Relaxed structures: I4/mmm In(101) on Pm-3m CuAu3(100)

5 cells of In(101) on 3 of CuAu3(100), with [1-3-1] along [011]; the film is strained by +2.1% and −1.4% in the plane and −0.3% along its normal. The learned potential PET-MAD placed the film on the substrate, for up to three pairs of terminations. DFT then relaxed up to 6 Å on each side of the interface, with the rest of the substrate held and the rest of the film rigid, and the same atoms of each slab alone.

The interface (Au27Cu9In25), relaxed in r2SCAN+rVV10:
61
Lattice="3.9988 3.9988 0 -7.9975 3.9988 0 0 0 35.84" pbc="T T F"
Au 0.001 1.996 6.583
Au -5.997 3.995 6.582
Au -1.998 3.995 6.582
Au 2 3.995 6.582
Au -3.998 5.995 6.583
Au 0.001 5.995 6.583
Cu 0 0.001 8.522
Cu -3.999 4 8.522
Cu 0 4 8.522
Au -2 1.997 8.564
Au -5.998 5.996 8.564
Au -2 5.996 8.564
Au -3.998 1.999 10.553
Au 0.001 1.999 10.553
Au -5.998 3.998 10.552
Au -1.999 3.998 10.552
Au 2 3.998 10.552
Au -3.998 5.998 10.553
Au -2.002 2 12.542
Cu -3.998 3.997 12.55
Cu 0 3.998 12.547
Au -5.988 5.985 12.547
Cu -3.991 7.989 12.549
Au -1.998 5.997 12.556
Au 0.004 1.994 14.53
Au -2.007 3.989 14.549
Au 2.014 3.99 14.523
Au -3.99 1.995 14.555
Au -5.986 3.993 14.565
Au -3.996 5.984 14.571
Cu 0.003 4.001 16.344
Cu -7.964 4.005 16.381
Cu -4.009 3.959 16.44
Au -1.958 1.957 16.653
Au 1.985 2.042 16.653
Au -2.011 5.959 16.651
In -6.085 4.035 18.558
In 0.118 5.669 18.577
In -0.196 2.583 18.655
In 2.818 3.588 18.758
In -3.016 4.686 18.851
In 0.579 1.237 21.332
In -5.08 2.84 21.313
In 1.299 4.484 21.347
In -1.797 3.6 21.395
In -4.291 6.055 21.375
In -1.859 2.143 24.105
In 1.34 2.942 24.105
In -7.458 3.742 24.105
In -4.259 4.542 24.105
In -1.06 5.341 24.105
In -3.701 2.661 26.724
In -0.502 3.461 26.724
In 2.697 4.261 26.724
In -6.101 5.06 26.724
In -2.902 5.86 26.724
In 0.058 1.6 29.423
In -5.54 3.2 29.423
In -2.341 4 29.423
In 0.858 4.799 29.423
In -4.741 6.399 29.423

The strained slab of I4/mmm In(101) alone (In25), relaxed in r2SCAN+rVV10:
25
Lattice="3.9988 3.9988 0 -7.9975 3.9988 0 0 0 24" pbc="T T F"
In -3.279 2.125 6.619
In -0.08 2.925 6.619
In 3.119 3.724 6.619
In -5.678 4.524 6.619
In -2.479 5.324 6.62
In 0.559 1.163 9.308
In -5.039 2.763 9.308
In -1.84 3.562 9.308
In 1.359 4.362 9.307
In -4.239 5.962 9.308
In -1.378 1.736 11.988
In 1.821 2.535 11.988
In -3.777 4.135 11.988
In -0.578 4.935 11.988
In -2.977 7.334 11.988
In -3.22 2.254 14.607
In -0.021 3.054 14.607
In 3.178 3.854 14.607
In -5.619 4.654 14.607
In -2.42 5.453 14.607
In 0.54 1.194 17.306
In -5.059 2.793 17.306
In -1.86 3.593 17.306
In 1.339 4.393 17.306
In -4.259 5.992 17.306

The interface (Au27Cu9In25), relaxed in r2SCAN+rVV10:
61
Lattice="3.9988 3.9988 0 -7.9975 3.9988 0 0 0 38.4" pbc="T T F"
Au -1.997 1.996 7.691
Au -5.996 5.995 7.691
Au -1.997 5.995 7.691
Cu 0.001 0.002 7.921
Cu -3.998 4 7.921
Cu 0.001 4 7.921
Au -4 2 9.749
Au -0.002 2 9.749
Au -4 5.999 9.749
Au -5.999 4 9.75
Au -2 4 9.75
Au 1.998 4 9.75
Cu -0.005 0.002 11.75
Cu -4.003 4.001 11.75
Cu -0.005 4.001 11.75
Au -1.999 2 11.769
Au 2 2 11.769
Au -1.999 5.999 11.769
Au -0.006 1.999 13.755
Au -6.002 3.99 13.769
Au -2.002 3.993 13.758
Au 1.996 4.002 13.767
Au -4.001 5.992 13.759
Au 0 5.995 13.76
Au 1.981 2.002 15.744
Cu -4.003 7.989 15.749
Au -2.008 2.013 15.776
Cu -3.998 3.985 15.769
Cu -0.014 3.996 15.78
Au -1.987 5.957 15.763
Au -6.005 3.986 17.725
Au 1.989 3.983 17.746
Au -4.012 5.993 17.739
Au 0.002 1.972 17.78
Au -2.011 3.985 17.837
Au -0.012 5.986 17.81
In -1.891 1.873 19.937
In -4.231 4.229 19.985
In -3.488 7.493 20.096
In 1.358 2.663 20.17
In -1.077 5.068 20.27
In -0.94 0.475 22.726
In -3.293 2.85 22.683
In -5.685 5.207 22.738
In -0.11 3.647 22.839
In -2.57 6.087 22.827
In 0.212 2.188 25.554
In -5.386 3.788 25.554
In -2.188 4.588 25.554
In 1.012 5.388 25.554
In -4.587 6.987 25.554
In -1.63 2.707 28.172
In 1.569 3.507 28.172
In -7.229 4.307 28.172
In -4.029 5.106 28.172
In -0.83 5.906 28.172
In -1.07 0.847 30.871
In -3.469 3.246 30.871
In -0.27 4.046 30.871
In -5.869 5.645 30.871
In -2.669 6.445 30.871
